Relaxed crystal structures

CuSi2P3 (P31), relaxed in r2SCAN+rVV10:
{"group": "P3_1", "cell": {"a": 6.381, "c": 9.047}, "sites": [["Cu", "3a", 0.7776, 0.8868, 0], ["Si", "3a", 0.114, 0.54, -0.0001], ["Si", "3a", 0.4402, 0.2256, -0.001], ["P", "3a", 0.7836, 0.8944, 0.2474], ["P", "3a", 0.1125, 0.5586, 0.2535], ["P", "3a", 0.4451, 0.2261, 0.2523]]}

CuPS (P31), relaxed in r2SCAN+rVV10:
{"group": "P3_1", "cell": {"a": 6.327, "c": 8.823}, "sites": [["P", "3a", 0.789, 0.885, 0], ["Cu", "3a", 0.1173, 0.5505, 0.0073], ["Cu", "3a", 0.4422, 0.2188, 0.0058], ["P", "3a", 0.7815, 0.897, 0.2526], ["S", "3a", 0.1113, 0.5838, 0.268], ["S", "3a", 0.4334, 0.2161, 0.2632]]}

CuPS (P61), relaxed in r2SCAN+rVV10:
{"group": "P6_1", "cell": {"a": 6.294, "c": 17.856}, "sites": [["P", "6a", 0.3183, 0.0142, 0], ["Cu", "6a", 0.6507, 0.6643, 0.007], ["Cu", "6a", -0.005, 0.3511, -0.001], ["P", "6a", 0.305, -0.0129, 0.1268], ["S", "6a", 0.6308, 0.6335, 0.1341], ["S", "6a", -0.0032, 0.3224, 0.1258]]}

CuGaSiP2S (P31), relaxed in r2SCAN+rVV10:
{"group": "P3_1", "cell": {"a": 6.468, "c": 9.111}, "sites": [["Cu", "3a", 0.7787, 0.8853, 0], ["Ga", "3a", 0.1113, 0.5551, 0.0023], ["Si", "3a", 0.4483, 0.221, -0.0039], ["S", "3a", 0.7829, 0.9083, 0.2558], ["P", "3a", 0.1026, 0.5581, 0.2562], ["P", "3a", 0.4452, 0.2164, 0.2456]]}

Cu2AsPS2 (P31), relaxed in r2SCAN:
{"group": "P3_1", "cell": {"a": 6.439, "c": 9.091}, "sites": [["P", "3a", 0.778, 0.8784, -0.002], ["Cu", "3a", 0.1117, 0.571, 0.0108], ["Cu", "3a", 0.4563, 0.2151, 0.0102], ["As", "3a", 0.7705, 0.8918, 0.2571], ["S", "3a", 0.1131, 0.583, 0.2639], ["S", "3a", 0.4336, 0.2106, 0.2615]]}

AgCuP2S2 (P31), relaxed in r2SCAN:
{"group": "P3_1", "cell": {"a": 6.589, "c": 9.025}, "sites": [["P", "3a", 0.8011, 0.8954, 0], ["Ag", "3a", 0.1323, 0.5428, -0.0031], ["Cu", "3a", 0.4453, 0.2271, 0.018], ["P", "3a", 0.8097, 0.9339, 0.2448], ["S", "3a", 0.0767, 0.5889, 0.2793], ["S", "3a", 0.4267, 0.1917, 0.2701]]}

CuSiPS (R3m), relaxed in r2SCAN+rVV10:
{"group": "R3m", "cell": {"a": 3.664, "c": 18.111}, "sites": [["Si", "3a", 0, 0, 0], ["S", "3a", 0, 0, 0.1157], ["Cu", "3a", 0, 0, 0.4929], ["P", "3a", 0, 0, 0.6153]]}

CuSiPS (P3m1), relaxed in r2SCAN+rVV10:
{"group": "P3m1", "cell": {"a": 3.634, "c": 6.133}, "sites": [["Si", "1b", "1/3", "2/3", 0], ["S", "1b", "1/3", "2/3", 0.3424], ["Cu", "1c", "2/3", "1/3", 0.4857], ["P", "1c", "2/3", "1/3", 0.8444]]}

LiCu2Si3P3S3 (P31m), relaxed in r2SCAN:
{"group": "P31m", "cell": {"a": 6.333, "c": 6.226}, "sites": [["Si", "3c", 0.3352, 0, 0], ["S", "3c", 0.3431, 0, 0.3356], ["Li", "1a", 0, 0, 0.4546], ["Cu", "2b", "1/3", "2/3", 0.4878], ["P", "1a", 0, 0, 0.8547], ["P", "2b", "1/3", "2/3", 0.843]]}

Cu2AgSi3P3S3 (P31m), relaxed in r2SCAN:
{"group": "P31m", "cell": {"a": 6.374, "c": 6.309}, "sites": [["Si", "3c", 0.3397, 0, 0], ["S", "3c", 0.3566, 0, 0.3303], ["Ag", "1a", 0, 0, 0.4986], ["Cu", "2b", "1/3", "2/3", 0.49], ["P", "1a", 0, 0, 0.8727], ["P", "2b", "1/3", "2/3", 0.8406]]}

LiCu2Si3P3S3 (P31), relaxed in r2SCAN+rVV10:
{"group": "P3_1", "cell": {"a": 6.343, "c": 18.415}, "sites": [["Li", "3a", 0.781, 0.8929, -0.011], ["Cu", "3a", 0.1113, 0.5537, -0.0035], ["Cu", "3a", 0.4417, 0.2224, -0.0035], ["P", "3a", 0.7777, 0.8884, 0.1213], ["P", "3a", 0.1106, 0.555, 0.1173], ["P", "3a", 0.4432, 0.2213, 0.1173], ["Si", "3a", 0.4444, 0.8883, 0.1697], ["Si", "3a", 0.7758, 0.5528, 0.1695], ["Si", "3a", 0.1112, 0.2236, 0.1697], ["S", "3a", 0.4458, 0.8885, 0.283], ["S", "3a", 0.7716, 0.547, 0.2827], ["S", "3a", 0.1131, 0.2294, 0.2829]]}

Cu2ZnGaSi2P3S3 (P31), relaxed in r2SCAN:
{"group": "P3_1", "cell": {"a": 6.416, "c": 18.589}, "sites": [["Ga", "3a", 0.3368, -0.0008, -0.001], ["Si", "3a", -0.0005, 0.3363, 0.0003], ["Si", "3a", 0.6626, 0.6623, -0.003], ["S", "3a", 0.3385, -0.001, 0.1198], ["S", "3a", -0.0014, 0.3381, 0.1158], ["S", "3a", 0.6594, 0.6599, 0.1122], ["Zn", "3a", -0.0002, -0.0057, 0.1572], ["Cu", "3a", 0.3379, 0.6693, 0.1639], ["Cu", "3a", 0.6608, 0.3346, 0.1639], ["P", "3a", -0.0022, -0.0134, 0.2859], ["P", "3a", 0.3475, 0.6771, 0.2832], ["P", "3a", 0.657, 0.3365, 0.2832]]}

Cu2ZnGaSi2P3S3 (P31), relaxed in r2SCAN+rVV10:
{"group": "P3_1", "cell": {"a": 6.394, "c": 18.541}, "sites": [["Ga", "3a", 0.3368, -0.0008, -0.001], ["Si", "3a", -0.0005, 0.3363, 0.0003], ["Si", "3a", 0.6625, 0.6622, -0.0031], ["S", "3a", 0.3386, -0.001, 0.1198], ["S", "3a", -0.0015, 0.3382, 0.1161], ["S", "3a", 0.6591, 0.6597, 0.1123], ["Zn", "3a", -0.0005, -0.0057, 0.1572], ["Cu", "3a", 0.3376, 0.6687, 0.1637], ["Cu", "3a", 0.6613, 0.3349, 0.1637], ["P", "3a", -0.0023, -0.0132, 0.2857], ["P", "3a", 0.3474, 0.6768, 0.283], ["P", "3a", 0.6573, 0.3366, 0.283]]}

Cu2ZnGaSi2P3S3 (P2), relaxed in r2SCAN+rVV10:
{"group": "P2", "cell": {"a": 5.294, "b": 31.22, "c": 5.284, "beta": 90.06}, "sites": [["Ga", "1a", 0, 0, 0], ["Zn", "1d", 0.5, 0.0006, 0.5], ["Cu", "1b", 0, 0.0877, 0.5], ["Zn", "1c", 0.5, 0.0859, 0], ["Cu", "1a", 0, 0.1689, 0], ["Si", "1d", 0.5, 0.1682, 0.5], ["Zn", "1b", 0, 0.25, 0.5], ["Cu", "1c", 0.5, 0.2502, 0], ["Si", "1a", 0, 0.3318, 0], ["Cu", "1d", 0.5, 0.3319, 0.5], ["Cu", "1b", 0, 0.4127, 0.5], ["Zn", "1c", 0.5, 0.4143, 0], ["Cu", "1a", 0, 0.497, 0], ["Si", "1d", 0.5, 0.4963, 0.5], ["Ga", "1b", 0, 0.5797, 0.5], ["Si", "1c", 0.5, 0.5786, 0], ["Si", "1a", 0, 0.6625, 0], ["Cu", "1d", 0.5, 0.6628, 0.5], ["Si", "1b", 0, 0.7462, 0.5], ["Ga", "1c", 0.5, 0.7461, 0], ["Cu", "1a", 0, 0.8291, 0], ["Si", "1d", 0.5, 0.8301, 0.5], ["Ga", "1b", 0, 0.9126, 0.5], ["Si", "1c", 0.5, 0.9138, 0], ["S", "2e", 0.2384, 0.0441, 0.251], ["S", "2e", 0.2597, 0.1297, 0.7365], ["S", "2e", 0.2672, 0.2076, 0.2604], ["S", "2e", 0.2398, 0.2929, 0.7663], ["S", "2e", 0.2347, 0.3709, 0.2387], ["S", "2e", 0.2574, 0.4563, 0.729], ["P", "2e", 0.2558, 0.5359, 0.2448], ["P", "2e", 0.2596, 0.6225, 0.759], ["P", "2e", 0.2411, 0.7029, 0.2581], ["P", "2e", 0.2426, 0.7895, 0.7408], ["P", "2e", 0.2569, 0.8698, 0.2383], ["P", "2e", 0.2558, 0.9562, 0.7563]]}
